Relaxed structures: R-3m Sr3V2O8(0001) on P-3m1 MgCl2(0001)

3 cells of Sr3V2O8(0001) on 7 of MgCl2(0001), with [10-10] along [5-4-10]; the film is strained by −1.0% and −1.0% in the plane and +0.9% along its normal. The learned potential PET-MAD placed the film on the substrate, for up to three pairs of terminations. DFT then relaxed up to 6 Å on each side of the interface, with the rest of the substrate held and the rest of the film rigid, and the same atoms of each slab alone.

The interface (56 Cl, 28 Mg, 72 O, 27 Sr and 18 V atoms), relaxed in r2SCAN+rVV10:
201
Lattice="-1.8074 9.3914 0 -7.2295 -6.261 0 0 0 56" pbc="T T F"
Cl -7.233 -2.091 7.152
Cl -3.618 -2.091 7.152
Cl -5.426 1.04 7.152
Cl -1.811 1.04 7.152
Cl -7.233 4.17 7.152
Cl -3.618 4.17 7.152
Cl -1.811 7.301 7.152
Mg -5.429 -3.135 8.53
Mg -7.236 -0.005 8.53
Mg -3.621 -0.005 8.53
Mg -0.006 -0.005 8.53
Mg -5.429 3.126 8.53
Mg -1.814 3.126 8.53
Mg -3.621 6.256 8.53
Cl -7.234 -4.179 9.894
Cl -5.427 -1.048 9.894
Cl -1.812 -1.048 9.894
Cl -7.234 2.082 9.894
Cl -3.62 2.082 9.894
Cl -5.427 5.213 9.894
Cl -1.812 5.213 9.894
Cl -7.229 -2.087 12.988
Cl -3.615 -2.087 12.988
Cl -5.422 1.043 12.988
Cl -1.807 1.044 12.988
Cl -7.229 4.174 12.988
Cl -3.615 4.174 12.988
Cl -1.807 7.304 12.988
Mg -5.422 -3.131 14.354
Mg -7.229 0 14.354
Mg -3.615 0 14.354
Mg 0 0 14.354
Mg -5.422 3.13 14.354
Mg -1.807 3.131 14.354
Mg -3.615 6.261 14.354
Cl -7.229 -4.174 15.72
Cl -5.422 -1.043 15.72
Cl -1.807 -1.044 15.72
Cl -7.229 2.087 15.72
Cl -3.615 2.087 15.72
Cl -5.422 5.217 15.72
Cl -1.807 5.217 15.72
Cl -7.229 -2.087 18.832
Cl -3.615 -2.087 18.832
Cl -5.422 1.043 18.832
Cl -1.807 1.044 18.832
Cl -7.229 4.174 18.832
Cl -3.615 4.174 18.832
Cl -1.807 7.304 18.832
Mg -5.422 -3.131 20.198
Mg -7.229 0 20.198
Mg -3.615 0 20.198
Mg 0 0 20.198
Mg -5.422 3.13 20.198
Mg -1.807 3.131 20.198
Mg -3.615 6.261 20.198
Cl -7.229 -4.174 21.564
Cl -5.422 -1.043 21.564
Cl -1.807 -1.044 21.564
Cl -7.229 2.087 21.564
Cl -3.615 2.087 21.564
Cl -5.422 5.217 21.564
Cl -1.807 5.217 21.564
Cl -1.806 7.312 24.636
Cl -7.232 -2.081 24.679
Cl -3.623 -2.062 24.675
Cl -5.419 1.045 24.676
Cl -1.811 1.059 24.667
Cl -7.222 4.183 24.677
Cl -3.634 4.181 24.652
Mg -5.414 -3.119 26.037
Mg -7.246 0.016 26.031
Mg -1.84 3.152 26.039
Mg -3.61 6.278 26.009
Mg -1.811 9.381 26.014
Mg -3.6 0.024 26.068
Mg -5.421 3.125 26.058
Cl -7.233 -4.164 27.387
Cl -5.431 -1.031 27.416
Cl -1.791 -1.034 27.419
Cl -7.237 2.087 27.417
Cl -3.619 2.102 27.427
Cl -5.412 5.235 27.409
Cl -1.831 5.229 27.402
Sr -3.911 5.407 30.333
Sr -5.766 0.249 30.362
Sr -0.356 1.141 30.366
O -3.272 0.713 30.627
O -6.966 4.904 30.596
O -1.46 5.945 30.615
O -3.763 -2.125 30.696
O -1.956 3.115 30.72
O -7.423 2.111 30.83
O -6.524 -2.085 30.897
O -4.732 3.052 30.853
O -2.953 8.234 30.969
V -5.119 -2.945 31.319
V -3.295 2.264 31.336
V -1.506 7.451 31.405
O -7.326 -5.127 32.648
O -5.489 0.067 32.645
O -3.752 5.239 32.631
Sr -2.872 -0.767 32.791
Sr -6.402 3.493 32.78
Sr -1.005 4.438 32.788
O -4.927 -3.139 33.017
O -3.135 2.098 33.031
O -8.573 0.917 33.08
V -5.685 0.177 34.331
V -0.264 1.214 34.335
V -3.878 5.385 34.323
O -5.869 1.792 34.84
O -4.059 7.003 34.83
O -7.671 -3.434 34.858
O -6.981 -0.779 34.885
O -1.573 0.27 34.878
O -5.185 4.458 34.901
O -4.248 -0.462 34.985
O -7.86 3.697 34.968
O -2.442 4.74 34.967
Sr -5.086 -2.958 35.476
Sr -3.279 2.259 35.476
Sr -1.471 7.477 35.476
Sr -2.677 -0.87 36.912
Sr -6.292 3.303 36.912
Sr -0.869 4.347 36.912
O -6.163 -4.157 37.517
O -5.581 -1.425 37.514
O -7.122 0.88 37.51
O -4.356 1.061 37.517
O -1.7 1.924 37.51
O -3.774 3.793 37.514
O -5.314 6.098 37.51
O -2.549 6.279 37.517
O -1.966 9.01 37.514
V -5.688 0.173 38.112
V -0.266 1.216 38.112
V -3.88 5.39 38.112
O -2.679 -0.87 39.347
O -6.294 3.304 39.347
O -0.871 4.348 39.347
Sr -5.082 -2.958 39.58
Sr -3.275 2.26 39.58
Sr -1.467 7.477 39.58
O -5.693 0.174 39.812
O -0.271 1.217 39.812
O -3.885 5.391 39.812
V -2.676 -0.871 41.048
V -6.291 3.303 41.048
V -0.869 4.347 41.048
O -6.667 -2.63 41.646
O -4.011 -1.752 41.646
O -8.193 -0.317 41.646
O -2.771 0.727 41.646
O -7.626 2.422 41.646
O -4.86 2.587 41.646
O -2.204 3.466 41.646
O -6.385 4.901 41.646
O -3.052 7.805 41.646
Sr -5.688 0.172 42.248
Sr -0.266 1.216 42.248
Sr -3.881 5.39 42.248
Sr -5.087 -2.957 43.685
Sr -3.279 2.26 43.685
Sr -1.472 7.478 43.685
O -6.813 -0.957 44.268
O -4.149 -0.235 44.27
O -1.39 0.086 44.268
O -6.101 1.712 44.268
O -0.679 2.756 44.268
O -7.763 3.939 44.27
O -5.005 4.26 44.268
O -2.341 4.982 44.27
O -4.293 6.93 44.268
V -2.676 -0.87 44.845
V -6.29 3.304 44.845
V -0.868 4.347 44.845
O -5.064 -2.959 46.1
O -3.257 2.258 46.1
O -1.45 7.476 46.1
Sr -5.696 0.17 46.394
Sr -0.274 1.214 46.394
Sr -3.889 5.388 46.394
O -2.666 -0.867 46.542
O -6.281 3.307 46.542
O -0.859 4.351 46.542
V -5.083 -2.959 47.804
V -3.275 2.258 47.804
V -1.468 7.476 47.804
O -6.463 -3.765 48.388
O -5.097 -1.364 48.396
O -7.316 0.428 48.41
O -4.656 1.453 48.388
O -1.894 1.472 48.41
O -8.711 2.81 48.396
O -3.289 3.854 48.396
O -5.509 5.646 48.41
O -2.848 6.67 48.388
Sr -2.673 -0.875 48.845
Sr -6.288 3.299 48.845
Sr -0.866 4.343 48.845

The strained slab of R-3m Sr3V2O8(0001) alone (72 O, 27 Sr and 18 V atoms), relaxed in r2SCAN+rVV10:
117
Lattice="-1.8074 9.3914 0 -7.2295 -6.261 0 0 0 32" pbc="T T F"
Sr -5.751 0.177 6.76
Sr -0.33 1.214 6.758
Sr -3.944 5.396 6.757
O -3.309 0.725 7.027
O -6.928 4.901 7.024
O -1.503 5.942 7.024
O -3.775 -2.103 7.141
O -1.964 3.112 7.139
O -7.389 2.07 7.15
O -6.537 -2.129 7.344
O -4.728 3.085 7.334
O -2.924 8.298 7.344
V -5.109 -2.957 7.765
V -3.3 2.261 7.763
V -1.494 7.474 7.769
O -7.301 -5.136 9.043
O -5.489 0.082 9.044
O -3.691 5.293 9.043
Sr -2.84 -0.749 9.198
Sr -6.447 3.43 9.197
Sr -1.033 4.464 9.198
O -4.904 -3.162 9.452
O -8.526 1.003 9.455
O -3.099 2.065 9.451
V -5.68 0.178 10.732
V -0.258 1.221 10.732
V -3.874 5.395 10.732
O -4.067 7.006 11.25
O -7.681 -3.43 11.252
O -6.976 -0.781 11.28
O -1.556 0.264 11.279
O -5.874 1.788 11.251
O -5.17 4.439 11.283
O -4.242 -0.456 11.383
O -7.857 3.716 11.381
O -2.435 4.76 11.382
Sr -5.078 -2.953 11.883
Sr -3.271 2.264 11.883
Sr -1.464 7.481 11.883
Sr -2.669 -0.866 13.319
Sr -6.284 3.308 13.319
Sr -0.862 4.352 13.319
O -6.156 -4.152 13.924
O -5.574 -1.42 13.922
O -7.114 0.885 13.917
O -4.348 1.066 13.924
O -1.692 1.929 13.917
O -3.766 3.797 13.922
O -5.307 6.103 13.917
O -2.541 6.283 13.924
O -1.959 9.015 13.922
V -5.68 0.177 14.52
V -0.258 1.221 14.52
V -3.873 5.395 14.52
O -2.671 -0.865 15.755
O -6.286 3.309 15.755
O -0.864 4.352 15.755
Sr -5.074 -2.953 15.987
Sr -3.267 2.264 15.987
Sr -1.46 7.482 15.987
O -5.685 0.178 16.219
O -0.263 1.222 16.219
O -3.878 5.396 16.219
V -2.668 -0.866 17.455
V -6.283 3.308 17.455
V -0.861 4.351 17.455
O -6.659 -2.626 18.053
O -4.004 -1.747 18.053
O -8.185 -0.312 18.053
O -2.763 0.731 18.053
O -7.618 2.427 18.053
O -4.852 2.592 18.053
O -2.196 3.47 18.053
O -6.378 4.905 18.053
O -3.045 7.809 18.053
Sr -5.681 0.177 18.656
Sr -0.259 1.22 18.656
Sr -3.873 5.394 18.656
Sr -5.079 -2.953 20.092
Sr -3.272 2.265 20.092
Sr -1.464 7.482 20.092
O -6.805 -0.953 20.675
O -4.141 -0.231 20.678
O -1.383 0.091 20.675
O -6.093 1.717 20.675
O -0.671 2.76 20.675
O -7.756 3.943 20.678
O -4.997 4.265 20.675
O -2.333 4.987 20.678
O -4.286 6.934 20.675
V -2.668 -0.866 21.252
V -6.283 3.308 21.252
V -0.861 4.352 21.252
O -5.057 -2.954 22.507
O -3.249 2.263 22.507
O -1.442 7.481 22.507
Sr -5.688 0.175 22.802
Sr -0.266 1.218 22.802
Sr -3.881 5.392 22.802
O -2.659 -0.862 22.949
O -6.273 3.312 22.949
O -0.851 4.355 22.949
V -5.075 -2.955 24.211
V -3.268 2.263 24.211
V -1.46 7.48 24.211
O -6.455 -3.76 24.796
O -5.089 -1.359 24.803
O -7.308 0.433 24.818
O -4.648 1.457 24.796
O -1.886 1.476 24.818
O -8.704 2.815 24.803
O -3.281 3.859 24.803
O -5.501 5.65 24.818
O -2.841 6.675 24.796
Sr -2.666 -0.87 25.252
Sr -6.28 3.304 25.252
Sr -0.858 4.347 25.252
